Relaxed structures: Cd(0001) on ZrC(110) (rock salt structure)

The metal film is strained to fit the substrate, and the learned potential PET-MAD placed it. DFT then relaxed the substrate's upper half and the film's two nearest planes, with the rest of the film rigid.

The strained film alone (40 Cd atoms), relaxed in r2SCAN+rVV10:
40
Lattice="-6.651 4.703 0 -3.3255 -9.406 0 0 0 28.4572" pbc="T T F"
Cd -9.16 -2.766 14.64
Cd -7.479 1.925 14.646
Cd -5.494 -6.534 14.65
Cd -8.489 -5.586 14.693
Cd -3.169 -4.646 14.66
Cd -6.16 -3.713 14.677
Cd -3.831 -1.824 14.662
Cd -6.826 -0.897 14.664
Cd -1.498 0.045 14.718
Cd -4.501 0.991 14.672
Cd -3.395 -6.191 17.425
Cd -6.385 -5.248 17.429
Cd -9.378 -4.307 17.439
Cd -4.062 -3.368 17.428
Cd -7.059 -2.425 17.427
Cd -1.735 -1.489 17.43
Cd -4.73 -0.547 17.426
Cd -7.723 0.396 17.422
Cd -2.403 1.336 17.429
Cd -5.389 2.275 17.438
Cd -3.599 -7.701 20.104
Cd -6.592 -6.761 20.104
Cd -4.264 -4.88 20.104
Cd -7.257 -3.939 20.104
Cd -1.936 -2.998 20.104
Cd -4.929 -2.058 20.104
Cd -7.922 -1.117 20.104
Cd -2.602 -0.177 20.104
Cd -5.595 0.764 20.104
Cd -6.26 3.586 20.104
Cd -3.045 -6.134 22.889
Cd -6.038 -5.193 22.889
Cd -9.031 -4.253 22.889
Cd -3.71 -3.312 22.889
Cd -6.703 -2.371 22.889
Cd -1.382 -1.431 22.889
Cd -4.375 -0.49 22.889
Cd -7.368 0.45 22.889
Cd -2.047 1.391 22.889
Cd -5.04 2.332 22.889

The substrate's slab alone (25 C and 25 Zr atoms), relaxed in r2SCAN+rVV10:
50
Lattice="-6.651 4.703 0 -3.3255 -9.406 0 0 0 28.4572" pbc="T T F"
Zr -4.986 -7.053 5.546
C -8.315 -4.703 5.5
C -4.989 -4.703 5.5
C -1.664 -4.703 5.5
Zr -8.311 -2.35 5.546
Zr -4.986 -2.35 5.546
Zr -1.66 -2.35 5.546
C -4.989 0 5.5
C -1.664 0 5.5
Zr -4.986 2.353 5.546
C -6.65 -7.053 7.003
C -3.324 -7.053 7.003
C -6.65 -2.35 7.003
C -3.324 -2.35 7.003
C -6.65 2.353 7.003
Zr -3.324 -9.405 7.051
Zr -6.65 -4.702 7.051
Zr -3.324 -4.702 7.051
Zr -6.65 0.001 7.051
Zr -3.324 0.001 7.051
Zr -4.988 -7.055 8.739
C -8.314 -4.703 8.739
C -4.988 -4.703 8.739
C -1.663 -4.703 8.739
Zr -8.314 -2.352 8.739
Zr -4.988 -2.352 8.739
Zr -1.663 -2.352 8.739
C -4.988 0 8.739
C -1.663 0 8.739
Zr -4.988 2.351 8.739
Zr -3.325 -9.405 10.425
Zr -6.65 -4.702 10.425
Zr -3.325 -4.702 10.425
Zr -6.65 0.001 10.425
Zr -3.325 0.001 10.425
C -6.649 -7.053 10.473
C -3.324 -7.053 10.473
C -6.649 -2.35 10.473
C -3.324 -2.35 10.473
C -6.649 2.353 10.473
Zr -4.985 -7.054 11.93
Zr -8.311 -2.351 11.93
Zr -4.985 -2.351 11.93
Zr -1.66 -2.351 11.93
Zr -4.985 2.352 11.93
C -8.315 -4.702 11.975
C -4.989 -4.702 11.975
C -1.664 -4.702 11.975
C -4.989 0.001 11.975
C -1.664 0.001 11.975

The strained film alone (40 Cd atoms), relaxed in r2SCAN+rVV10:
40
Lattice="-6.651 4.703 0 -3.3255 -9.406 0 0 0 28.4572" pbc="T T F"
Cd -3.279 -7.321 14.333
Cd -6.272 -6.38 14.333
Cd -3.944 -4.499 14.333
Cd -6.937 -3.558 14.333
Cd -1.616 -2.618 14.333
Cd -4.609 -1.677 14.333
Cd -7.602 -0.737 14.333
Cd -2.281 0.204 14.333
Cd -5.274 1.145 14.333
Cd -5.939 3.966 14.333
Cd -5.18 -7.641 17.107
Cd -2.852 -5.76 17.107
Cd -5.845 -4.819 17.107
Cd -8.838 -3.879 17.107
Cd -3.517 -2.938 17.107
Cd -6.51 -1.998 17.107
Cd -1.19 -1.057 17.107
Cd -4.182 -0.116 17.107
Cd -7.175 0.824 17.107
Cd -4.848 2.705 17.107
Cd -3.323 -7.318 19.786
Cd -6.316 -6.378 19.786
Cd -3.988 -4.496 19.786
Cd -6.981 -3.556 19.786
Cd -1.66 -2.615 19.786
Cd -4.653 -1.675 19.786
Cd -7.646 -0.734 19.786
Cd -2.325 0.207 19.786
Cd -5.318 1.147 19.786
Cd -5.983 3.969 19.786
Cd -5.096 -7.632 22.571
Cd -2.768 -5.751 22.571
Cd -5.761 -4.81 22.571
Cd -8.754 -3.869 22.571
Cd -3.433 -2.929 22.571
Cd -6.426 -1.988 22.571
Cd -1.106 -1.047 22.571
Cd -4.099 -0.107 22.571
Cd -7.092 0.834 22.571
Cd -4.764 2.715 22.571
